Relaxed point defects in Al2GeSe (I-42d)

Each is one defect in a periodic cell, named by the atoms that it adds and removes. Nearby atoms may have rearranged, and its site needn't be the most stable one. Unless it was free, the lattice is the bulk crystal's, which may come from another functional.

Si in place of one Se atom (Al24Ge12Se11Si, charge -2), relaxed in r2SCAN:
48
Lattice="2.8617 -8.5852 -5.7885 2.8617 8.5852 -5.7885 8.5852 -2.8617 5.7885" pbc="T T T"
Ge 5.713 0.004 -11.545
Ge 5.765 -2.876 -8.67
Ge 5.678 2.874 -8.667
Al 4.283 -4.158 -7.231
Al 7.073 -1.457 -7.141
Al 4.369 1.441 -7.145
Se 5.715 -5.728 -5.794
Ge 8.589 -2.868 -5.828
Si 5.724 -0.004 -5.798
Se 11.43 -0.01 -5.795
Ge 8.594 2.867 -5.757
Se 5.728 5.719 -5.785
Al 7.264 -4.279 -4.352
Al 4.281 -1.356 -4.434
Al 7.169 1.352 -4.439
Al 4.183 -7.137 -4.305
Al 12.981 -4.3 -4.29
Al 9.883 -1.454 -4.333
Al 4.182 4.261 -4.335
Se 5.734 -8.593 -2.913
Ge 8.578 -5.733 -2.904
Se 5.722 -2.883 -2.894
Se 11.429 -2.861 -2.906
Ge 2.857 -0.043 -2.908
Ge 8.594 0.047 -2.92
Se 5.738 2.865 -2.887
Al 4.312 -4.416 -1.455
Al 10.029 -4.402 -1.466
Al 7.169 -1.322 -1.498
Al 4.281 1.33 -1.479
Al 10.011 -10.117 -1.435
Al 7.132 -7.046 -1.45
Al 1.426 -1.315 -1.425
Al 10.018 1.324 -1.439
Al 7.155 4.382 -1.448
Ge 11.433 -5.708 0.018
Se 8.601 -2.846 -0.023
Ge 5.728 -0.005 -0.034
Ge 11.461 0.004 -0.035
Se 8.593 2.861 0.002
Al 10.117 -7.151 1.432
Al 7.077 -4.273 1.424
Al 4.397 -1.418 1.442
Al 10.154 -1.42 1.444
Al 7.046 1.423 1.434
Se 8.581 -5.711 2.9
Ge 5.733 -2.862 2.887
Se 8.578 -0.005 2.891

Si in place of one Se atom (Al24Ge12Se11Si, atomic moments summing to 0.9 μB), relaxed in r2SCAN:
48
Lattice="2.8617 -8.5852 -5.7885 2.8617 8.5852 -5.7885 8.5852 -2.8617 5.7885" pbc="T T T"
Ge 5.718 0.01 -11.567
Ge 5.733 -2.883 -8.712
Al 7.1 -1.45 -7.269
Al 4.35 1.45 -7.271
Al 4.307 -4.182 -7.239
Se 5.728 -5.708 -5.782
Ge 2.902 -2.801 -5.798
Ge 8.554 -2.827 -5.817
Si 5.712 -0.003 -5.822
Ge 2.894 2.824 -5.786
Ge 8.543 2.81 -5.765
Se 5.728 5.712 -5.783
Al 9.919 -1.413 -4.371
Al 4.192 -7.134 -4.344
Al 7.258 -4.265 -4.335
Al 12.971 -4.298 -4.348
Al 4.279 -1.359 -4.319
Al 7.162 1.343 -4.323
Al 4.226 4.257 -4.343
Se 5.737 -8.574 -2.936
Ge 2.846 -5.693 -2.915
Ge 8.589 -5.71 -2.889
Se 5.73 -2.882 -2.861
Se 11.425 -2.854 -2.942
Ge 2.848 -0.025 -2.869
Ge 8.604 -0.013 -2.889
Se 5.714 2.856 -2.858
Se 11.444 2.856 -2.891
Ge 8.57 5.73 -2.898
Al 10.025 -10.118 -1.46
Al 7.14 -7.052 -1.457
Al 10.029 -4.362 -1.459
Al 7.143 4.395 -1.453
Al 4.29 -4.411 -1.443
Al 1.422 -1.34 -1.412
Al 7.171 -1.347 -1.444
Al 4.27 1.328 -1.428
Al 10.026 1.319 -1.449
Se 8.603 -8.571 -0.024
Se 8.574 -2.883 0.017
Ge 5.736 -0.001 -0.017
Se 8.579 2.858 -0.012
Al 10.129 -7.117 1.422
Al 4.397 -1.419 1.43
Al 7.045 1.43 1.448
Al 7.034 -4.317 1.462
Al 10.122 -1.452 1.464
Se 8.593 0.006 2.893

Si in place of one Se atom (Al24Ge12Se11Si, charge +2), relaxed in r2SCAN:
48
Lattice="2.8617 -8.5852 -5.7885 2.8617 8.5852 -5.7885 8.5852 -2.8617 5.7885" pbc="T T T"
Ge 5.664 -2.787 -8.711
Ge 5.769 2.792 -8.677
Al 7.39 -1.717 -7.459
Al 4.3 1.326 -7.407
Al 4.314 -4.185 -7.252
Se 5.736 -5.67 -5.803
Se 11.472 -0.085 -5.822
Ge 8.595 -2.846 -5.706
Ge 8.561 2.722 -5.723
Ge 3.052 2.754 -5.648
Si 4.831 0.64 -5.074
Al 13.056 -4.242 -4.481
Al 4.262 -7.168 -4.384
Al 7.225 -4.281 -4.313
Al 4.053 -1.655 -4.34
Al 9.892 -1.352 -4.346
Al 4.282 4.378 -4.259
Al 7.036 1.497 -4.216
Se 5.796 -8.597 -2.95
Se 11.388 -2.894 -3.003
Ge 2.961 0.189 -2.961
Ge 8.551 -5.739 -2.901
Se 5.687 -2.888 -2.867
Ge 8.56 0.043 -2.887
Se 5.774 3.081 -2.722
Al 10.097 -10.103 -1.526
Al 9.979 -4.402 -1.481
Al 1.595 -1.441 -1.532
Al 7.173 -1.341 -1.451
Al 10.13 1.247 -1.478
Al 7.175 -7.094 -1.417
Al 4.346 -4.495 -1.401
Al 4.389 1.465 -1.4
Al 7.272 4.503 -1.356
Ge 0.169 0.029 -0.152
Ge 11.341 -5.835 -0.058
Se 2.948 -2.887 -0.015
Se 8.567 -2.899 -0.003
Ge 5.773 0.032 -0.033
Se 8.692 2.847 -0.02
Al 10.101 -7.291 1.426
Al 4.478 -1.411 1.417
Al 10.007 -1.416 1.417
Al 7.072 1.486 1.419
Al 7.037 -4.376 1.456
Se 8.607 0.055 2.845
Se 8.676 -5.787 2.881
Ge 5.789 -2.85 2.87

Si in place of one Se atom (Al24Ge12Se11Si, charge +1, atomic moments summing to 0.5 μB), relaxed in r2SCAN:
48
Lattice="2.8617 -8.5852 -5.7885 2.8617 8.5852 -5.7885 8.5852 -2.8617 5.7885" pbc="T T T"
Ge 5.701 -2.861 -8.712
Al 4.28 -4.192 -7.26
Al 4.418 1.396 -7.317
Al 6.987 -1.415 -7.235
Se 5.741 -5.69 -5.808
Ge 8.5 -2.777 -5.757
Se 11.459 -0.036 -5.811
Ge 2.974 2.806 -5.759
Se 5.77 5.694 -5.766
Ge 8.625 2.821 -5.731
Si 5.637 0.083 -5.571
Al 4.249 -7.128 -4.364
Al 12.992 -4.297 -4.413
Al 7.235 -4.275 -4.314
Al 4.21 -1.518 -4.336
Al 9.92 -1.398 -4.337
Al 7.202 1.442 -4.302
Al 4.265 4.29 -4.31
Se 11.445 -2.876 -2.958
Se 5.717 -8.571 -2.901
Ge 2.885 -5.71 -2.918
Ge 8.598 -5.729 -2.9
Ge 2.865 0.022 -2.871
Ge 8.61 0.004 -2.858
Se 5.708 -2.907 -2.837
Se 5.749 2.925 -2.815
Al 10.056 -10.104 -1.485
Al 7.156 -7.065 -1.452
Al 10.027 -4.383 -1.468
Al 10.067 1.327 -1.462
Al 4.33 -4.464 -1.405
Al 1.482 -1.425 -1.432
Al 7.153 -1.341 -1.446
Al 4.311 1.369 -1.426
Al 7.139 4.483 -1.44
Ge 11.424 -5.747 -0.009
Se 8.597 -2.866 -0.009
Ge 0.074 0.03 -0.041
Ge 5.733 0.009 -0.012
Se 8.595 2.883 -0.035
Al 10.102 -7.196 1.398
Al 10.116 -1.457 1.424
Al 7.068 1.445 1.419
Al 7.069 -4.287 1.453
Al 4.402 -1.392 1.457
Se 8.615 0.005 2.843
Se 8.624 -5.746 2.89
Ge 5.738 -2.833 2.891

Si in place of one Se atom (Al48Ge24Se23Si, charge -1, atomic moments summing to 0.5 μB), relaxed in r2SCAN:
96
Lattice="-8.5852 -8.5852 -5.7885 8.5852 -8.5852 -5.7885 5.7235 -5.7235 11.577" pbc="T T T"
Ge 0.001 -17.169 -11.554
Al 1.33 -15.725 -10.112
Ge -0.004 -14.277 -8.683
Al -1.288 -15.713 -7.191
Al 1.446 -12.985 -7.226
Ge -2.823 -14.341 -5.796
Ge 2.864 -14.299 -5.755
Se -0.003 -11.455 -5.773
Se 5.736 -11.429 -5.797
Ge -2.868 -8.594 -5.788
Ge 2.858 -8.599 -5.771
Si 0.016 -17.179 -5.688
Al 1.44 -15.731 -4.368
Al 4.147 -18.589 -4.345
Al -1.53 -12.901 -4.319
Al 4.2 -12.858 -4.349
Al -4.209 -10.007 -4.33
Al 1.538 -10.038 -4.329
Al 7.266 -10.027 -4.317
Al -1.541 -7.161 -4.337
Al 4.211 -7.178 -4.329
Ge 2.849 -17.133 -2.898
Se 5.719 -14.304 -2.903
Ge 2.87 -11.451 -2.87
Ge 8.61 -11.481 -2.898
Ge -2.874 -11.448 -2.892
Se -5.729 -8.585 -2.906
Se -0.002 -8.599 -2.897
Se 5.748 -8.582 -2.89
Ge -2.874 -5.734 -2.888
Ge 2.869 -5.739 -2.892
Se -0.006 -14.273 -2.839
Al 1.435 -18.503 -1.461
Al 4.289 -15.826 -1.45
Al 1.434 -7.073 -1.45
Al -4.317 -12.771 -1.446
Al 1.422 -12.77 -1.426
Al 7.137 -12.756 -1.443
Al -1.438 -10.121 -1.438
Al 4.327 -10.12 -1.44
Al 9.881 -10.017 -1.416
Al -4.327 -7.049 -1.442
Al -1.44 -4.397 -1.45
Al 4.308 -4.416 -1.442
Se 2.864 -20.032 0.011
Ge 5.726 -17.157 -0.009
Se 2.844 -14.319 0.014
Se 8.579 -14.294 0.009
Ge 5.721 -11.45 0.042
Ge -0.003 -11.437 0.023
Ge 11.398 -11.428 -0.022
Se -2.876 -8.587 -0.003
Se 2.869 -8.588 0.001
Ge -0.007 -5.745 -0.018
Se 2.86 -2.873 0.005
Al 4.401 -18.587 1.438
Al 1.312 -15.755 1.448
Al 7.056 -15.73 1.448
Al 4.385 -12.889 1.448
Al 7.14 -9.998 1.425
Al -1.341 -7.157 1.443
Al 1.321 -4.323 1.436
Al -1.341 -12.877 1.455
Al 10.107 -12.858 1.462
Al 1.332 -10.003 1.457
Al 4.429 -7.178 1.46
Se 2.864 -17.175 2.898
Se 8.585 -17.156 2.893
Ge -0.009 -14.315 2.899
Ge 5.721 -14.313 2.905
Ge 11.451 -14.3 2.897
Se 8.583 -11.482 2.94
Se -2.879 -11.44 2.892
Se 2.859 -11.448 2.901
Ge -0.002 -8.572 2.903
Ge 5.718 -8.64 2.904
Se 2.868 -5.735 2.889
Al 10.016 -15.632 4.342
Al 1.426 -12.979 4.342
Al -1.433 -9.915 4.338
Al 7.136 -7.264 4.325
Al -1.436 -15.639 4.356
Al 4.296 -15.649 4.352
Al 7.16 -12.988 4.358
Al 12.881 -12.98 4.355
Al 4.278 -9.912 4.365
Al 1.426 -7.241 4.354
Se 5.717 -11.456 5.803
Se 0 -11.444 5.784
Ge 2.848 -8.58 5.808
Ge 8.576 -8.594 5.778
Se 5.713 -5.718 5.793
Al 1.523 -10.016 7.247
Al 7.263 -10.022 7.239
Al 4.192 -7.15 7.243
Se 5.725 -8.589 8.687
